Relaxed structures from a DFT study of an adatom of Se on free-standing monolayer 2H-WSe2

They can include metastable forms and reference structures, such as a clean host or a free molecule. Learned potentials proposed many of the starting structures, and made any amorphous part.

A slab (Se163W81, charge -2), relaxed in r2SCAN+rVV10:
244
Lattice="29.6926 0 0 -14.8463 25.7145 0 0 0 19" pbc="T T F"
Se 13.197 24.762 6.513
Se -0.001 1.872 6.682
Se 3.299 1.904 6.657
Se 6.593 1.9 6.659
Se 9.894 1.9 6.656
Se 13.197 1.901 6.655
Se 16.499 1.9 6.656
Se 19.8 1.9 6.659
Se 23.094 1.905 6.658
Se 26.393 1.872 6.683
Se -1.65 4.739 6.663
Se 1.639 4.755 6.656
Se 4.942 4.76 6.659
Se 8.243 4.759 6.656
Se 11.545 4.759 6.655
Se 14.848 4.759 6.655
Se 18.151 4.759 6.656
Se 21.451 4.76 6.659
Se 24.754 4.756 6.656
Se -3.296 7.61 6.662
Se -0.004 7.61 6.662
Se 3.293 7.614 6.66
Se 6.593 7.618 6.656
Se 9.894 7.619 6.655
Se 13.197 7.619 6.654
Se 16.499 7.619 6.655
Se 19.8 7.618 6.656
Se 23.1 7.613 6.66
Se -4.946 10.473 6.659
Se -1.65 10.473 6.659
Se 1.647 10.473 6.659
Se 4.945 10.476 6.657
Se 8.245 10.478 6.655
Se 11.546 10.479 6.655
Se 14.848 10.479 6.655
Se 18.149 10.478 6.655
Se 21.449 10.476 6.657
Se -6.597 13.334 6.658
Se -3.299 13.332 6.658
Se -0.001 13.332 6.658
Se 3.298 13.334 6.658
Se 6.596 13.337 6.657
Se 9.895 13.338 6.657
Se 13.197 13.34 6.657
Se 16.498 13.338 6.657
Se 19.797 13.337 6.657
Se -8.249 16.195 6.659
Se -4.949 16.192 6.658
Se -1.65 16.191 6.658
Se 1.65 16.192 6.658
Se 4.95 16.195 6.659
Se 8.25 16.199 6.66
Se 11.545 16.197 6.66
Se 14.848 16.197 6.66
Se 18.144 16.199 6.66
Se -6.602 19.05 6.66
Se -3.3 19.048 6.658
Se 0.001 19.048 6.658
Se 3.302 19.05 6.66
Se 13.197 19.048 6.658
Se -9.903 19.055 6.663
Se 6.604 19.055 6.663
Se 9.898 19.06 6.657
Se 16.495 19.059 6.656
Se -11.566 21.916 6.663
Se -8.257 21.906 6.662
Se -4.953 21.904 6.659
Se -1.65 21.903 6.658
Se 1.654 21.904 6.659
Se 4.958 21.906 6.663
Se 8.267 21.916 6.664
Se 11.575 21.921 6.683
Se 14.818 21.921 6.683
Se -13.225 24.778 6.682
Se -9.908 24.756 6.656
Se -6.606 24.759 6.66
Se -3.301 24.758 6.657
Se 0.002 24.758 6.657
Se 3.307 24.76 6.66
Se 6.609 24.756 6.656
Se 9.926 24.779 6.683
W 3.314 0.015 8.327
W 23.078 0.015 8.328
W 28.043 2.844 8.332
W 1.67 2.862 8.327
W 4.946 2.856 8.323
W 8.246 2.854 8.32
W 11.546 2.854 8.319
W 14.847 2.854 8.319
W 18.147 2.854 8.321
W 21.447 2.856 8.323
W 24.723 2.863 8.327
W -3.294 5.705 8.327
W -0.005 5.705 8.327
W 3.288 5.709 8.323
W 6.595 5.714 8.321
W 9.895 5.713 8.318
W 13.197 5.713 8.317
W 16.498 5.713 8.318
W 19.799 5.714 8.321
W 23.105 5.709 8.324
W -4.945 8.569 8.324
W -1.65 8.569 8.325
W 1.646 8.569 8.324
W 4.945 8.571 8.321
W 8.245 8.572 8.319
W 11.546 8.572 8.317
W 14.847 8.572 8.317
W 18.148 8.572 8.319
W 21.449 8.571 8.321
W -6.595 11.429 8.322
W -3.298 11.428 8.323
W -0.001 11.428 8.323
W 3.296 11.429 8.322
W 6.595 11.43 8.32
W 9.895 11.431 8.319
W 13.197 11.431 8.318
W 16.498 11.431 8.319
W 19.798 11.43 8.32
W -8.246 14.288 8.322
W -4.948 14.286 8.322
W -1.65 14.286 8.322
W 1.648 14.286 8.322
W 4.947 14.288 8.322
W 8.246 14.289 8.322
W 11.545 14.289 8.321
W 14.848 14.289 8.321
W 18.148 14.289 8.322
W -9.898 17.147 8.324
W -6.598 17.144 8.323
W -3.299 17.143 8.322
W 0 17.143 8.322
W 3.299 17.144 8.323
W 6.598 17.147 8.324
W 13.197 17.146 8.324
W 9.897 17.155 8.324
W 16.497 17.155 8.324
W -11.552 20.009 8.328
W -8.25 20.001 8.325
W -4.95 19.999 8.323
W -1.65 19.999 8.322
W 1.651 19.999 8.323
W 4.95 20.001 8.326
W 8.253 20.009 8.328
W 11.553 19.98 8.328
W 14.841 19.979 8.328
W -9.908 22.857 8.328
W -6.602 22.855 8.324
W -3.3 22.854 8.322
W 0.001 22.854 8.322
W 3.303 22.856 8.324
W 6.609 22.857 8.328
W 9.909 22.864 8.332
W 16.485 22.864 8.332
W 13.197 22.998 8.332
W 11.669 25.644 8.332
W 14.725 25.644 8.331
W -8.258 25.708 8.324
W -4.951 25.711 8.321
W -1.65 25.711 8.32
W 1.652 25.711 8.321
W 4.959 25.708 8.324
Se 0.004 1.877 9.989
Se 3.301 1.906 9.995
Se 6.595 1.902 9.986
Se 9.896 1.902 9.984
Se 13.197 1.903 9.983
Se 16.497 1.902 9.984
Se 19.797 1.903 9.987
Se 23.092 1.906 9.995
Se 26.389 1.877 9.989
Se -1.65 4.742 9.996
Se 1.642 4.756 9.997
Se 4.945 4.761 9.986
Se 8.245 4.76 9.983
Se 11.546 4.761 9.981
Se 14.847 4.761 9.981
Se 18.148 4.76 9.983
Se 21.448 4.761 9.987
Se 24.751 4.756 9.998
Se -3.297 7.613 9.989
Se -0.003 7.613 9.989
Se 3.295 7.614 9.986
Se 6.595 7.619 9.984
Se 9.896 7.619 9.981
Se 13.197 7.619 9.981
Se 16.498 7.619 9.981
Se 19.798 7.619 9.984
Se 23.098 7.615 9.986
Se -4.947 10.474 9.987
Se -1.65 10.475 9.988
Se 1.648 10.474 9.987
Se 4.946 10.476 9.985
Se 8.246 10.477 9.983
Se 11.546 10.478 9.981
Se 14.847 10.478 9.981
Se 18.147 10.477 9.983
Se 21.447 10.476 9.985
Se -6.597 13.334 9.986
Se -3.299 13.333 9.987
Se 0 13.333 9.987
Se 3.298 13.334 9.986
Se 6.597 13.335 9.985
Se 9.896 13.336 9.984
Se 13.197 13.337 9.983
Se 16.497 13.336 9.984
Se 19.797 13.335 9.985
Se -8.249 16.193 9.987
Se -4.949 16.191 9.987
Se -1.65 16.19 9.987
Se 1.649 16.191 9.987
Se 4.95 16.193 9.987
Se 8.25 16.196 9.987
Se 11.546 16.194 9.987
Se 14.847 16.194 9.987
Se 18.143 16.196 9.987
Se -6.6 19.048 9.988
Se -3.3 19.047 9.987
Se 0 19.047 9.987
Se 3.3 19.048 9.988
Se 13.197 19.045 9.995
Se -9.902 19.053 9.99
Se 6.602 19.053 9.99
Se 9.899 19.057 9.998
Se 16.495 19.057 9.998
Se -11.564 21.915 9.997
Se -8.255 21.906 9.989
Se -4.951 21.904 9.987
Se -1.65 21.903 9.986
Se 1.652 21.904 9.987
Se 4.955 21.906 9.99
Se 8.265 21.915 9.997
Se 11.573 21.916 9.99
Se 14.821 21.915 9.989
Se -13.219 24.779 9.989
Se -9.906 24.759 9.997
Se -6.604 24.761 9.986
Se -3.3 24.76 9.985
Se 0.001 24.76 9.985
Se 3.305 24.761 9.987
Se 6.606 24.759 9.998
Se 9.919 24.78 9.989
Se 13.197 24.763 10.15
Se 13.198 24.769 12.487
